Relaxed structures: amorphous Si50Y33Al17 oxynitride with 32% N

A learned potential made each cell by melting and quenching, and DFT then relaxed it at 0 K.

A cell of the glass, with its volume free (Al6N19O40Si20Y13), relaxed in r2SCAN+rVV10:
98
Lattice="10.7292 0 0 0 10.7292 0 0 0 10.7292" pbc="T T T"
O 3.581 9.979 0.028
Y 1.818 2.476 0.205
Y 7.183 4.267 0.242
N 3.409 4.253 0.508
Y 3.993 6.691 0.543
O 0.315 6.136 0.648
O 8.395 10.114 0.62
Y 0.938 8.173 0.842
O 3.906 1.724 1.031
O 5.407 8.215 1.134
O 8.191 7.556 1.267
Si 3.467 0.182 1.37
N 1.758 0.418 1.564
O 0.389 3.588 1.722
O 8.976 5.062 1.776
Si 10.675 5.169 1.835
Si 8.324 9.067 1.869
O 7.534 2.671 2.016
Al 3.937 3.268 1.966
Y 9.622 1.957 2.083
O 2.582 7.328 2.056
O 6.51 5.714 2.183
Si 7.995 6.293 2.277
Si 5.391 8.909 2.56
O 9.774 9.055 2.559
N 4.346 10.281 2.685
N 7.048 9.502 2.894
Si 1.403 0.132 3.168
O 2.678 3.098 3.288
N 5.168 3.449 3.321
N 0.371 5.762 3.389
Si 6.766 2.882 3.481
O 1.298 9.254 3.467
O 10.606 0.606 3.611
O 8.477 6.758 3.77
N 4.995 7.843 3.875
Y 2.325 7.461 4.11
O 9.803 2.986 4.187
Al 10.347 9.357 4.294
Si 7.306 10.382 4.313
Al 4.011 0.078 4.401
O 2.345 0.62 4.375
N 7.083 1.397 4.422
N 7.348 4.166 4.436
Y 5.701 5.672 4.388
Y 1.154 3.897 4.494
Si 9.98 6.487 4.454
Al 3.901 3.132 4.66
O 8.775 10.062 4.953
Si 8.789 3.903 5.121
N 10.72 7.762 5.178
Si 5.133 8.578 5.425
N 6.034 10.086 5.448
N 4.389 1.552 5.518
N 3.207 4.792 5.472
O 9.622 5.277 5.557
O 3.614 9.316 5.565
Y 9.819 1.211 5.818
Si 6.006 1.158 5.855
O 1.261 2.207 6.163
O 0.369 10.248 6.195
O 5.64 7.288 6.286
O 8.908 3.13 6.529
Y 2.49 0.299 6.844
Si 2.666 5.225 7.095
O 2.408 6.913 7.248
N 6.607 1.717 7.314
Y 0.193 8.403 7.301
N 1.101 4.524 7.51
O 7.02 4.711 7.578
Si 1.154 2.85 7.677
O 9.188 7.065 7.773
Y 9.416 4.842 7.934
O 10.493 1.994 8.104
O 2.048 9.242 8.134
Si 6.95 3.176 8.183
O 3.824 4.99 8.211
O 4.161 0.214 8.376
Y 6.235 6.714 8.355
Si 2.887 7.904 8.557
O 2.218 2.204 8.71
Al 5.536 1.264 8.799
N 4.529 8.198 8.879
O 8.727 0.312 9.004
N 8.365 3.118 9.25
Si 9.399 1.79 9.332
O 7.694 8.494 9.319
N 5.71 2.978 9.412
Si 8.975 7.427 9.387
Si 4.644 9.77 9.511
Al 4.41 4.223 9.685
O 8.386 5.967 9.806
O 10.277 8.279 9.76
N 6.123 10.564 9.81
Si 7.695 10.074 9.865
O 2.289 7.343 9.954
O 5.598 5.566 10.104
O 10.262 1.781 10.701

A cell of the glass, with its volume free (Al8N19O41Si19Y13), relaxed in r2SCAN+rVV10:
100
Lattice="10.7353 0 0 0 10.7353 0 0 0 10.7353" pbc="T T T"
Si 1.077 7.207 0.216
N 8.733 7.168 0.337
Si 5.664 9.684 0.409
N 4.932 0.498 0.529
Al 2.696 3.285 0.475
O 7.751 4.554 0.62
Si 7.322 6.226 0.568
O 0.517 5.759 0.705
Y 4.245 6.061 0.826
O 2.529 1.489 1.028
O 9.377 10.125 1.047
N 7.9 1.919 1.207
O 4.648 8.604 1.227
O 7.037 9.587 1.196
O 9.986 3.569 1.429
N 0.981 8.429 1.364
Al 8.495 8.585 1.522
Y 0.714 10.674 1.497
Si 3.893 0.964 1.761
Si 8.396 3.444 1.773
N 2.662 4.209 2.034
O 6.872 6.562 2.102
O 5.178 4.624 2.72
O 3.477 10.404 2.743
Y 0.591 4.671 2.776
Si 4.14 8.831 2.787
Y 8.246 0.365 2.859
Si 1.331 7.904 2.936
O 4.227 2.106 2.967
O 3.004 7.684 2.953
O 10.454 0.927 3.141
Si 3.828 3.814 3.163
N 8.069 4.058 3.321
Al 6.723 5.301 3.312
O 8.467 8.871 3.269
O 0.634 6.629 3.544
O 0.979 9.276 3.806
O 5.173 8.848 3.983
O 6.58 0.255 4.242
Si 10.511 1.595 4.639
N 0.084 3.277 4.658
O 3.424 4.22 4.702
O 6.439 6.212 4.75
Y 4.45 0.493 4.912
Al 8.922 3.593 4.875
Y 7.171 8.289 4.958
N 8.814 1.625 5.143
Si 1.341 9.744 5.317
O 2.963 9.627 5.441
N 0.949 0.731 5.59
Si 7.347 0.749 5.607
Y 4.803 5.826 6.048
O 3.218 7.307 6.133
Y 1.814 3.45 6.194
O 9.118 7.508 6.177
O 3.648 2.043 6.271
N 6.4 1.963 6.294
N 8.705 4.638 6.39
N 7.717 10.098 6.545
O 0.543 5.793 6.603
Si 9.705 6.057 6.726
Si 3.94 8.763 6.702
N 0.599 9.2 6.757
O 4.715 10.289 6.893
O 5.436 7.957 6.975
Si 5.019 2.363 7.121
Al 9.377 9.197 7.076
Si 0.693 0.16 7.294
O 4.854 3.974 7.474
O 6.594 5.935 7.584
O 9.895 0.295 7.724
Y 8.536 2.026 7.669
Si 7.854 5.013 7.853
Y 1.948 6.96 7.946
O 2.389 4.521 8.018
O 3.116 8.839 8.149
N 1.691 0.948 8.432
O 10.409 2.91 8.437
O 4.154 6.17 8.428
N 9.182 5.982 8.498
Al 7.248 9.974 8.475
O 4.951 1.762 8.623
Al 5.707 7.096 8.621
Si 3.869 4.566 8.719
N 8.58 8.751 8.695
O 7.607 3.717 8.805
Y 3.784 0.01 8.924
N 7.596 0.842 9.337
Si 0.678 1.96 9.335
Si 9.242 7.47 9.463
O 5.744 9.33 9.509
O 0.217 7.582 9.554
O 1.293 3.204 10.209
Y 10.081 4.468 10.158
Y 6.277 2.5 10.292
N 4.133 3.982 10.276
N 6.044 6.514 10.304
O 2.562 6.909 10.371
O 10.528 1.132 10.451
Al 8.777 0.73 10.709

A cell of the glass, with its volume free (Al6N19O40Si20Y13), relaxed in r2SCAN+rVV10:
98
Lattice="10.8039 0 0 0 10.8039 0 0 0 10.8039" pbc="T T T"
Si 6.66 5.841 0.066
O 3.225 7.358 0.072
Si 10.566 7.735 0.167
N 0.301 1.093 0.277
Si 8.487 3.332 0.569
O 1.871 3.382 0.586
O 7.152 7.286 0.662
O 5.171 5.689 0.769
N 1.057 8.657 0.772
Si 0.488 2.633 0.945
O 7.444 4.63 0.855
Y 5.164 8.195 1.116
O 7.926 1.931 1.207
N 10.032 3.806 1.158
O 9.668 7.024 1.314
N 6.217 10.43 1.44
Al 10.633 5.497 1.538
Si 2.269 7.612 1.463
N 1.69 5.997 1.814
Si 7.619 0.517 1.99
N 8.964 10.345 2.228
Y 0.315 10.443 2.187
O 0.402 2.1 2.584
N 3.376 8.222 2.617
Y 8.223 8.315 2.565
Y 6.142 5.089 2.987
Si 2.338 5.377 3.237
Y 4.595 0.425 3.306
O 10.201 5.509 3.368
N 5.981 7.557 3.448
O 6.936 0.978 3.467
N 7.672 3.631 3.531
N 3.951 5.665 3.65
O 10.541 8.212 3.561
Si 1.617 2.247 3.676
N 4.994 2.827 3.691
N 2.23 3.765 3.692
N 2.274 0.679 3.768
Si 4.309 7.37 3.793
Si 6.615 2.488 4.068
Y 9.658 3.413 4.105
Si 0.014 6.761 4.228
O 1.596 6.305 4.42
Al 3.902 3.973 4.564
O 8.241 8.308 4.749
O 0.704 2.08 5.102
O 0.289 10.121 5.194
Si 1.342 0.511 5.266
Al 6.924 7.27 5.333
O 4.799 10.629 5.254
O 6.112 5.632 5.361
O 3.805 7.799 5.378
Al 9.824 8.804 5.438
O 6.683 2.3 5.687
N 10.435 6.987 5.845
O 9.326 4.418 5.98
O 3.524 4.297 6.279
O 9.285 1.462 6.423
O 2.28 0.688 6.588
Y 2.255 6.34 6.582
Al 3.933 0.099 6.691
Si 9.43 5.893 6.697
O 6.147 8.262 6.678
Si 4.568 8.123 6.817
O 7.941 6.573 6.853
Si 6.333 1.561 7.029
N 9.325 9.387 7.187
Si 8.869 0.222 7.35
O 7.209 0.256 7.407
Y 5.715 5.059 7.42
N 4.716 1.435 7.644
O 3.811 9.357 7.564
O 4.189 6.789 7.681
Y 2.644 2.913 7.792
Y 9.459 3.143 7.947
O 6.648 2.858 8.098
N 10.008 5.443 8.201
N 1.171 7.592 8.273
Al 10.684 8.918 8.32
O 0.669 2.212 8.584
O 1.887 5.048 8.57
Y 7.595 8.139 8.595
Si 0.583 6.066 8.839
O 9.393 0.696 8.871
O 0.874 10.296 8.918
Si 5.275 2.396 9.025
N 4.288 3.706 9.185
O 6.678 6.015 9.26
Si 0.138 0.894 9.438
Y 2.627 9.027 9.529
O 6.303 9.467 9.694
O 8.561 3.222 9.804
O 9.685 8.382 9.761
O 5.69 1.386 10.207
O 0.395 6.23 10.472
Y 3.121 4.979 10.648
Si 5.636 10.62 10.643
O 4.08 10.08 10.777

A cell of the glass, with its volume free (Al7N20O42Si21Y13), relaxed in r2SCAN+rVV10:
103
Lattice="11.0817 0 0 0 11.0817 0 0 0 11.0817" pbc="T T T"
Si 1.68 10.229 0.199
O 0.012 5.8 0.3
O 0.553 0.435 0.373
Si 9.872 10.901 0.517
Si 1.336 1.997 0.756
N 0.081 3.156 0.971
O 9.102 1.063 1.085
O 6.299 0.569 1.235
Y 7.606 2.738 1.331
N 10.199 9.462 1.321
Y 4.806 5.366 1.445
Al 3.551 8.304 1.36
N 1.906 9.341 1.638
O 2.823 4.242 1.93
O 4.561 9.655 2.023
N 2.302 1.573 2.108
O 6.634 4.707 2.173
Y 1.274 5.741 2.186
Si 0.336 9.19 2.406
Si 5.831 10.619 2.437
N 3.291 6.921 2.537
Si 10.51 2.975 2.562
O 9.058 3.584 2.657
Si 3.001 2.916 2.845
O 7.171 9.794 2.814
O 0.094 7.633 2.997
O 4.605 2.924 3.085
O 10.678 1.563 3.223
Y 2.875 10.774 3.307
O 0.388 4.039 3.401
O 0.486 10.145 3.704
N 5.196 0.376 3.758
O 6.998 2.536 3.899
Y 7.685 4.656 4.002
Si 5.505 2.016 4.126
O 9.546 5.841 4.077
O 8.821 8.357 4.095
Si 3.244 6.795 4.233
Si 10.022 7.321 4.173
Al 10.445 0.293 4.328
Si 7.801 9.602 4.311
O 2.445 3.027 4.462
N 1.827 5.725 4.644
Si 1.216 4.125 4.826
O 4.654 6.34 4.868
N 8.702 10.944 4.911
N 2.586 8.165 5.132
O 6.6 9.162 5.325
O 3.086 10.88 5.534
O 10.771 7.699 5.634
O 0.354 0.792 5.693
O 4.971 2.072 5.685
Al 1.356 7.022 5.943
O 7.169 5.508 6.028
N 0.36 3.567 6.194
Si 2.905 9.396 6.228
Y 5.477 10.973 6.151
Y 5.632 7.274 6.545
Si 8.664 0.139 6.619
Y 2.903 1.934 6.646
Si 10.976 1.954 6.744
O 4.408 9.174 6.906
O 9.744 5.743 7.107
Al 9.735 8.016 7.083
N 9.358 1.609 7.183
O 9.465 9.836 7.176
Si 8.147 5.848 7.251
O 8.017 7.52 7.326
O 7.246 11.005 7.412
N 1.453 6.116 7.5
O 1.948 9.431 7.513
Al 0.112 4.872 7.582
Si 2.855 5.369 8.01
N 0.945 1.572 8.062
O 3.868 0.683 8.218
N 2.653 3.719 8.16
N 4.216 6.26 8.233
Y 0.18 10.371 8.411
O 7.698 5.012 8.551
O 10.537 8.117 8.571
O 5.839 8.005 8.897
Si 1.368 2.925 9.031
Y 8.539 2.922 8.955
Y 7.671 9.205 9.111
Y 3.952 9.394 9.149
N 10.998 3.915 9.241
Si 4.955 6.785 9.732
Al 3.497 1.338 9.839
O 5.962 10.445 9.955
O 1.085 9.306 10.132
O 9.496 10.408 10.065
O 7.392 1.698 10.223
Al 7.649 5.673 10.318
O 8.351 7.326 10.279
N 2.123 2.381 10.427
O 4.922 1.855 10.617
N 5.863 5.69 10.622
Si 6.123 0.798 10.675
Y 10.418 7.829 10.653
O 3.053 10.854 10.687
N 3.899 7.71 10.761
N 8.769 4.248 10.88
Si 10.465 4.32 10.893

A cell of the glass, with its volume free (Al7N19O41Si19Y14), relaxed in r2SCAN+rVV10:
100
Lattice="10.833 0 0 0 10.833 0 0 0 10.833" pbc="T T T"
O 2.497 4.645 0.024
O 5.839 10.046 0.042
N 8.415 0.162 0.093
Y 0.307 7.234 0.124
O 10.566 9.324 0.139
Al 4.074 10.328 0.155
Si 6.263 4.496 0.334
Si 3.555 7.556 0.428
Y 7.098 8.007 0.384
O 9.025 6.323 0.486
Y 9.259 2.39 0.625
N 3.603 1.218 0.906
Si 5.082 2.072 0.995
O 7.534 3.726 1.04
O 6.298 5.981 0.969
N 4.866 3.792 1.165
N 3.372 9.063 1.21
N 10.409 4.284 1.271
Si 3.361 4.652 1.411
N 3.628 6.337 1.708
O 0.736 2.005 1.856
Si 9.445 5.53 1.91
O 8.568 8.476 2.033
O 1.048 8.14 2.102
O 5.963 8.101 2.242
Si 0.71 3.581 2.286
O 5.758 1.617 2.413
Al 5.354 6.499 2.427
Y 10.151 9.758 2.397
Si 2.312 9.131 2.515
N 2.339 4.041 2.654
O 8.823 2.259 2.799
O 1.556 10.543 2.753
O 10.57 6.185 2.929
Y 2.614 1.505 2.983
O 8.292 5.414 3.081
Y 6.987 3.621 3.327
Y 1.836 6.471 3.549
O 5.64 5.414 3.796
Al 5.939 0.696 3.93
O 0.159 3.516 3.943
Y 7.331 8.451 3.864
N 7.475 10.68 4.02
N 2.757 8.527 4.053
Si 9.66 2.493 4.159
O 4.632 10.416 4.275
O 9.47 9.204 4.584
N 10.188 0.965 4.668
O 5.298 7.755 4.748
O 5.996 2.191 4.894
Si 4.188 8.949 4.915
Si 8.811 10.712 4.943
O 8.691 3.455 5.046
Y 9.714 5.451 4.988
O 0.461 7.348 5.195
O 3.121 6.004 5.321
Al 4.936 5.962 5.381
Al 1.839 8.444 5.836
N 3.442 1.957 5.89
Y 2.457 4.013 6.041
Si 5.008 2.63 6.126
O 4.764 4.245 6.059
Si 10.728 0.544 6.295
N 0.92 10.047 6.414
N 3.586 8.968 6.53
O 0.393 5.005 6.594
N 9.052 0.059 6.661
O 8.428 6.312 6.661
Y 10.013 8.419 6.651
N 7.516 8.741 6.741
O 5.667 6.585 7.01
O 0.481 1.844 7.103
Y 2.892 0.168 7.178
Si 7.162 7.206 7.361
O 5.836 2.339 7.537
O 1.463 7.48 7.462
Si 7.992 10.025 7.694
Si 0.974 5.94 7.815
N 2.436 5.127 8.171
Y 3.734 7.265 8.215
O 6.947 10.816 8.618
Al 10.809 2.233 8.748
O 9.19 9.438 8.768
O 10.661 6.177 8.956
O 7.454 7.126 8.975
Si 5.599 2.921 9.06
N 3.901 2.914 9.227
Y 8.603 5.209 9.234
O 9.498 3.211 9.293
Si 2.642 4.001 9.376
O 3.227 10.82 9.422
O 1.51 2.713 9.518
N 6.382 4.366 9.49
O 10.671 0.733 9.616
Al 2.891 1.604 10.062
Si 9.715 10.345 10.056
Si 6.87 0.316 10.237
O 2.318 7.313 10.204
O 4.778 7.648 10.17
N 6.034 1.79 10.385

A cell of the glass, with its volume free (Al7N20O42Si21Y13), relaxed in r2SCAN+rVV10:
103
Lattice="10.8481 0 0 0 10.8481 0 0 0 10.8481" pbc="T T T"
Si 10.84 1.011 0.244
N 9.257 1.714 0.332
O 3.858 1.885 0.414
Y 9.465 4.402 0.401
O 7.368 5.035 0.448
O 1.763 8.109 0.425
O 6.856 7.927 0.579
O 6.663 1.95 0.993
Si 2.028 4.574 1.058
O 3.52 5.356 1.065
Si 6.553 9.484 1.053
Si 0.614 7.185 1.237
Si 8.038 1.269 1.41
O 1.032 1.163 1.476
Al 7.206 6.42 1.489
O 7.856 10.4 1.547
N 0.869 5.653 1.805
O 8.839 6.814 1.938
O 3.867 7.755 1.956
O 2.198 3.494 2.271
O 0.069 8.179 2.343
O 5.798 6.056 2.393
Si 4.214 6.19 2.359
O 5.72 9.534 2.43
Y 3.314 1.57 2.469
N 9.731 4.025 2.633
O 3.028 10.269 2.843
Y 0.717 10.273 2.896
N 8.578 1.402 3.023
O 4.51 3.497 3.098
Si 9.367 7.705 3.214
Al 4.204 9.021 3.181
Si 10.832 5.141 3.258
Si 8.755 3.016 3.541
Al 8.108 10.536 3.483
O 7.241 3.687 3.625
O 9.375 9.359 3.553
O 5.698 1.496 3.929
Al 2.855 4.151 3.897
N 3.527 5.865 3.879
Si 5.759 3.172 4.067
O 7.814 7.505 4.087
N 10.3 6.531 4.155
O 1.058 4.522 4.334
N 0.796 0.727 4.701
O 1.128 8.903 4.785
N 4.661 8.265 4.901
N 7.04 10.189 4.946
Al 6.583 8.392 5.032
O 9.331 3.035 5.093
O 2.888 2.935 5.192
Si 6.076 0.695 5.311
Si 3.843 6.732 5.297
Al 0.78 7.249 5.336
Y 0.717 2.766 5.65
O 5.581 3.541 5.615
Si 0.996 10.271 5.709
Y 8.582 6.32 5.816
O 2.388 6.911 6.054
O 4.721 0.548 6.166
O 7.16 1.531 6.234
Al 8.328 2.773 6.504
O 4.776 6.019 6.485
O 7.172 7.823 6.611
O 2.314 10.346 6.738
N 10.464 7.084 6.777
N 10.573 10.022 6.848
Y 4.154 2.828 7.013
O 8.165 4.447 6.971
Y 4.22 9.388 7.006
Y 8.374 10.536 7.027
O 9.329 1.822 7.592
N 1.128 3.836 7.643
Si 10.432 8.52 7.664
O 6.27 10.02 7.95
Si 5.058 5.963 8.116
Y 0.706 5.881 8.443
O 9.005 8.769 8.458
O 4.598 4.485 8.641
Si 8.081 4.764 8.586
O 6.765 5.815 8.572
Y 1.19 10.841 8.583
N 0.962 8.42 8.709
N 4.676 7.489 8.791
O 2.626 2.005 8.907
N 5.259 1.568 9.016
Y 7.001 8.091 9.006
Si 1.289 3.09 9.131
O 9.413 5.534 9.086
Si 6.29 0.245 9.238
O 7.92 0.596 9.182
Si 9.033 1.922 9.322
N 8.009 3.315 9.428
N 0.101 1.872 9.529
O 3.249 10.494 9.616
Si 3.806 1.205 9.809
Si 0.447 8.676 10.268
N 1.355 4.245 10.395
N 5.867 10 10.473
Y 5.881 3.466 10.577
Y 3.896 8.544 10.598
N 0.064 10.234 10.612
O 10.473 7.298 10.755
